Relaxed crystal structures

Ag2PbGeS4 (Ama2), relaxed in HSE06:
{"group": "Ama2", "cell": {"a": 10.209, "b": 10.442, "c": 7.026}, "sites": [["Ag", "8c", 0.0981, 0.125, 0], ["Pb", "4a", 0, 0, 0.4896], ["Ge", "4b", 0.25, 0.3043, 0.437], ["S", "4b", 0.25, 0.1237, 0.6008], ["S", "4b", 0.25, 0.4654, 0.6419], ["S", "8c", 0.0693, 0.3073, 0.258]]}

Li2PbGeS4 (I-42m), relaxed in HSE06:
{"group": "I-42m", "cell": {"a": 6.514, "c": 7.853}, "sites": [["Li", "4d", 0, 0.5, 0.25], ["Pb", "2a", 0, 0, 0], ["Ge", "2b", 0, 0, 0.5], ["S", "8i", 0.1965, 0.1965, 0.3379]]}

SrCu2GeS4 (I-42m), relaxed in HSE06:
{"group": "I-42m", "cell": {"a": 6.305, "c": 8.325}, "sites": [["Cu", "4d", 0, 0.5, 0.25], ["Sr", "2a", 0, 0, 0], ["Ge", "2b", 0, 0, 0.5], ["S", "8i", 0.2, 0.2, 0.343]]}

Li2SrGeS4 (I-42m), relaxed in HSE06:
{"group": "I-42m", "cell": {"a": 6.549, "c": 7.839}, "sites": [["Li", "4d", 0, 0.5, 0.25], ["Sr", "2a", 0, 0, 0], ["Ge", "2b", 0, 0, 0.5], ["S", "8i", 0.1954, 0.1954, 0.3375]]}
